Relaxed structures from a DFT study of the aqueous cleavage of the Si-O bond of Si(OPO(OH)2)(OSiH3)2-OSiH3 (a cluster model of SiO2) by water (helped by H3PO4); 3 further explicit waters

They can include metastable forms and fragments. Learned potentials proposed many of the starting structures.

The reactants' complex (22 H, 15 O, 2 P and 4 Si atoms, singlet), relaxed in B3LYP-D4 in a continuum of water:
43
pbc="F F F"
O 0.824 -2.635 0.304
P -0.229 -1.797 0.969
O -1.653 -2.037 0.488
O -0.107 -1.954 2.525
O 0.033 -0.252 0.699
Si 1.211 0.811 0.329
O 2.322 0.826 1.493
Si 2.79 0.465 3.035
O 0.444 2.239 0.234
Si 0.36 3.582 -0.746
O 1.89 0.46 -1.085
Si 3.163 -0.222 -1.889
O -2.159 1.021 -2.007
O -1.817 -2.712 -2.022
P -0.587 -2.241 -2.879
O -0.747 -2.988 -4.262
O 0.709 -2.835 -2.234
O -0.539 -0.779 -3.127
O -1.91 1.798 1.896
O -1.221 -0.04 3.857
O -3.005 0.134 0.198
H -2.688 0.491 -0.731
H -0.562 -1.219 3.07
H 4.008 1.252 3.327
H 1.71 0.826 3.983
H 3.082 -0.983 3.132
H 0.556 3.182 -2.156
H 1.412 4.54 -0.338
H -0.98 4.174 -0.547
H 2.759 -0.416 -3.296
H 3.518 -1.516 -1.264
H 4.32 0.7 -1.816
H -1.567 0.346 -2.438
H -2.867 1.196 -2.645
H -1.794 -2.462 -1.036
H -0.765 -3.961 -4.22
H 0.785 -2.761 -1.208
H -1.122 2.12 1.414
H -2.415 2.588 2.144
H -1.459 0.659 3.202
H -0.543 0.365 4.42
H -2.645 0.786 0.882
H -2.511 -0.75 0.348

The products' complex (22 H, 15 O, 2 P and 4 Si atoms, singlet), relaxed in B3LYP-D4 in a continuum of water:
43
pbc="F F F"
O 0.958 -2.983 -0.965
P -0.178 -2.823 -1.996
O 0.215 -2.269 -3.321
O -0.805 -4.252 -2.209
O -1.32 -1.97 -1.326
Si -1.541 -0.657 -0.34
O -0.591 -0.8 0.952
Si -0.17 -1.72 2.261
O -3.099 -0.686 0.053
Si -4.275 -0.624 1.211
O 0.29 2.188 1.953
Si -1.216 2.34 2.618
O 0.2 0.292 -3.491
O 2.282 3.659 -2.05
P 1.982 2.307 -1.263
O 2.168 1.11 -2.176
O 3.096 2.295 -0.139
O 0.606 2.457 -0.662
O -1.181 0.658 -1.215
O 2.538 -1.125 -0.589
O 2.395 0.491 1.68
H 0.252 -0.731 -3.514
H -1.089 -4.721 -1.404
H -1.215 -2.749 2.477
H -0.086 -0.831 3.439
H 1.132 -2.373 2.017
H -4.977 0.675 1.113
H -3.656 -0.769 2.549
H -5.222 -1.734 0.963
H -2.249 1.737 1.74
H -1.19 1.647 3.923
H -1.563 3.77 2.822
H -0.504 0.48 -2.808
H 1.069 0.635 -3.008
H 3.086 3.644 -2.599
H 2.418 -0.4 -1.25
H 2.943 1.604 0.575
H 2.43 -0.678 0.282
H -0.505 1.35 -0.926
H 0.398 2.368 0.977
H 1.631 -2.156 -0.8
H 1.599 0.995 1.978
H 2.944 0.35 2.467

An intermediate (22 H, 15 O, 2 P and 4 Si atoms, singlet), relaxed in B3LYP-D4 in a continuum of water:
43
pbc="F F F"
O 0.397 4.24 1.435
P 0.532 2.84 0.986
O 2.038 2.458 0.555
O 0.269 1.823 2.144
O -0.376 2.511 -0.22
Si -0.872 1.098 -1.14
O -1.681 1.97 -2.261
Si -1.974 3.573 -2.533
O -1.723 0.394 0.059
Si -2.795 0.656 1.275
O 0.636 0.577 -1.446
Si 1.717 0.267 -2.642
O -0.416 -2.601 -0.907
O 3.156 0.034 1.027
P 2.11 -1.12 1.195
O 1.972 -1.826 -0.196
O 0.792 -0.655 1.736
O 2.869 -2.109 2.138
O -1.438 -0.527 -2.279
O -0.914 -2.799 1.739
O 1.358 -4.171 2.573
H 2.37 2.919 -0.235
H 0.475 0.839 1.977
H -0.706 4.312 -2.732
H -2.79 3.65 -3.766
H -2.728 4.167 -1.404
H -4.111 0.103 0.872
H -2.94 2.106 1.546
H -2.325 -0.042 2.491
H 1.593 -1.128 -3.124
H 1.466 1.191 -3.777
H 3.079 0.497 -2.114
H -0.392 -3.464 -1.35
H -0.79 -2.765 -0.003
H 2.767 0.923 0.805
H 1.043 -2.11 -0.489
H -0.462 -1.933 1.873
H -1.151 -1.363 -1.82
H -2.398 -0.602 -2.405
H 0.464 -3.809 2.361
H -1.764 -2.741 2.202
H 1.316 -4.43 3.507
H 2.33 -2.954 2.347

An intermediate (22 H, 15 O, 2 P and 4 Si atoms, singlet), relaxed in B3LYP-D4 in a continuum of water:
43
pbc="F F F"
O 1.695 2.291 -0.849
P 2.081 1.103 -1.674
O 3.508 0.549 -1.284
O 2.232 1.497 -3.205
O 1.118 -0.077 -1.681
Si -0.484 -0.635 -0.938
O -1.991 -1.255 -0.227
Si -2.961 -2.448 -0.83
O -1.033 0.917 -0.943
Si -2.317 1.883 -1.248
O -0.69 -1.609 -2.259
Si 0.087 -1.887 -3.685
O 0.356 -1.174 0.411
O -0.354 -0.525 2.764
P -1.555 0.489 2.756
O -2.065 0.559 4.247
O -1.179 1.864 2.324
O -2.71 -0.153 1.931
O 1.2 2.461 1.616
O 3.085 -0.941 0.818
O 2.296 0.515 2.977
H 3.476 -0.024 -0.455
H 2.717 2.323 -3.373
H -3.57 -2.075 -2.129
H -2.246 -3.739 -0.969
H -4.052 -2.62 0.164
H -3.552 1.385 -0.596
H -2.551 1.959 -2.712
H -2.003 3.237 -0.734
H 0.183 -0.652 -4.499
H -0.734 -2.881 -4.417
H 1.44 -2.451 -3.469
H -2.442 -0.609 1.035
H 1.338 -1.103 0.416
H -0.068 -0.847 1.825
H -2.388 -0.277 4.627
H 0.223 2.244 1.832
H 1.736 1.773 2.125
H 1.383 2.346 0.602
H 2.974 -0.462 1.675
H 3.598 -1.741 1.005
H 2.769 0.698 3.804
H 1.449 0.09 3.225

An intermediate (22 H, 15 O, 2 P and 4 Si atoms, singlet), relaxed in B3LYP-D4 in a continuum of water:
43
pbc="F F F"
O 1.751 -1.41 -1.129
P 0.444 -1.594 -1.82
O 0.585 -1.605 -3.398
O -0.123 -3.007 -1.381
O -0.621 -0.515 -1.623
Si -1.476 0.174 -0.218
O -2.955 -0.169 -0.836
Si -3.61 -0.881 -2.175
O -0.763 -0.853 0.824
Si -0.732 -1.59 2.289
O -2.432 0.999 1.218
Si -4.11 0.963 1.423
O -0.735 1.638 -0.517
O 1.571 1.771 2.382
P 2.345 1.244 1.227
O 2.294 -0.326 1.157
O 3.842 1.67 1.337
O 1.877 1.785 -0.178
O 5.467 0.625 -0.332
O -1 2.277 2.8
O 3.871 -0.145 -2.357
H 1.252 -2.223 -3.745
H -0.996 -3.241 -1.744
H -3.067 -2.25 -2.348
H -5.071 -0.944 -1.949
H -3.32 -0.072 -3.382
H -0.28 -0.652 3.341
H -2.09 -2.083 2.629
H 0.202 -2.734 2.203
H -4.33 1.655 2.714
H -4.783 1.699 0.335
H -4.577 -0.434 1.509
H -1.072 2.403 -0.025
H 4.917 0.296 -1.096
H -1.113 3.23 2.655
H 2.055 -0.742 0.268
H 4.499 1.234 0.673
H 0.891 1.731 -0.356
H 5.888 -0.164 0.043
H -0.037 2.086 2.611
H -1.841 1.548 1.911
H 3.105 -0.626 -1.967
H 4.275 -0.77 -2.977

An intermediate (22 H, 15 O, 2 P and 4 Si atoms, singlet), relaxed in B3LYP-D4 in a continuum of water:
43
pbc="F F F"
O 3.079 0.817 0.375
P 3.102 0.633 -1.111
O 4.435 -0.027 -1.659
O 2.982 1.972 -1.908
O 2.038 -0.376 -1.584
Si 0.432 -0.813 -0.939
O -1.246 -1.435 -0.31
Si -2.073 -2.8 -0.87
O -0.221 0.634 -1.323
Si -1.518 1.59 -1.622
O 0.342 -2.095 -1.967
Si 1.281 -2.772 -3.146
O 0.978 -0.98 0.63
O -0.304 -0.56 2.847
P -1.484 0.454 2.614
O -2.362 0.415 3.899
O -0.913 1.906 2.645
O -2.237 0.126 1.359
O -4.032 -1.542 4.09
O 1.644 3.879 -0.845
O 1.327 2.532 1.534
H 5.241 0.498 -1.516
H 2.412 2.723 -1.498
H -2.425 -2.647 -2.295
H -1.276 -4.017 -0.627
H -3.304 -2.826 -0.047
H -2.769 0.797 -1.673
H -1.31 2.248 -2.934
H -1.618 2.628 -0.572
H 1.505 -1.817 -4.255
H 0.528 -3.944 -3.649
H 2.58 -3.22 -2.594
H -1.704 -0.823 0.399
H 1.829 -0.518 0.793
H 0.201 -0.792 2
H -3.015 -0.367 3.963
H -0.026 2.083 2.171
H -3.575 -2.383 4.256
H -4.503 -1.678 3.252
H 0.824 4.127 -1.3
H 1.374 3.515 0.031
H 1.834 3.008 2.212
H 1.948 1.846 1.173
